Orthorhombic SrCaSb2O4Cl2 from first principles

This crystal was derived from SrSbO2Cl (Cmcm; itself a constructed crystal) by replacing 50% of the Sr by Ba in an ordered pattern, then replacing Ba by Ca.

Our DFT code relaxed the cell in HSE06, with our DFT code's soft PAW datasets, plane waves to 420 eV, Gaussian smearing of 0.02 eV. That geometry also served for G0W0@r2SCAN (VASP). A copy was also relaxed with r2SCAN (our DFT code).

Computing times, on virtual CPUs of a shared AMD EPYC server
Method | k-points | One run
HSE06 (our DFT code) | 5×5×4 | 1.7 min on 2 CPUs
r2SCAN (our DFT code) | 5×5×4 | 59 s on 1 CPU
HISS+SOC (our DFT code) | 3×3×3 | 3.9 min on 2 CPUs
G0W0@r2SCAN (VASP) | 4×4×3 | not given
evGW0@r2SCAN (VASP) | 2×2×2 | not given
G0W0+BSE (VASP) | 5×5×5 | not given
One run is the wall time to compute the 10-atom cell from scratch, at fixed geometry with those k-points, plus any analysis of its bands, orbitals and charges, which differs between methods. Semilocal runs correct the energies, forces and stresses of HISS+SOC (our DFT code) for a coarse k-mesh, and a single run's time leaves them out. The time of a method with +BSE in its name includes its semilocal bands and screening, but not the run whose gap it borrows.

The G0W0@r2SCAN k-mesh misses a band edge, which was reached by a step of 0.12 eV along the r2SCAN bands. Spin-orbit coupling is left out of the properties listed below, though the crystal holds Sb.

The crystal is orthorhombic (Amm2). Its primitive cell in extended XYZ format, in Å:
10
Lattice="2.794 -6.029 0 2.794 6.029 0 0 0 5.4012" pbc="T T T"
O 1.525 0.041 0.01
O 4.063 0.041 0.01
O 4.063 0.041 2.691
O 1.525 0.041 2.691
Cl 2.794 3.084 1.35
Cl 2.794 -3.132 4.051
Ca 2.794 -4.741 1.35
Sr 2.794 4.557 4.051
Sb 2.794 -0.898 1.35
Sb 2.794 0.965 4.051

Property | HSE06 | G0W0@r2SCAN | r2SCAN
Band gap (eV) | 4.25 | 4.90 | 3.68
Formation energy (eV/atom) | −2.124 | n/a | −2.294
Volume per atom (Å³) | 18.20 | n/a | 18.10
Harmonic-mean electron mass (m_e) | n/a | n/a | 0.732
Harmonic-mean hole mass (m_e) | n/a | n/a | 2.41

In HSE06 the gap is indirect. The self-consistent evGW0@r2SCAN in the program VASP gives a band gap of 5.15 eV. Excitons were added by the Bethe-Salpeter equation (G0W0+BSE, in VASP), on PBEsol bands moved rigidly to the gap of G0W0@r2SCAN. In tests, such excitons' binding energies lay up to 35% above those of published calculations. The ions are held still. In a polar crystal their screening weakens the real binding, at times severalfold if it is well under 1 eV. The equation's k-mesh and limited bands can put its refractive index 5% off, or 10% near the absorption edge. Too narrow a borrowed gap puts the excitons too low by as much, and an index too high. In G0W0+BSE, the lowest direct exciton's binding energy is 0.66 eV and the mean refractive index at 589 nm is 2.10. The binding energy counts from the smallest direct gap, and that exciton is dark or weak.

At 0 K, HSE06 finds no imaginary vibration at the zone centre, though the machine-learned potential MACE-MPA-0+D3(BJ) finds almost no stiffness against one strain.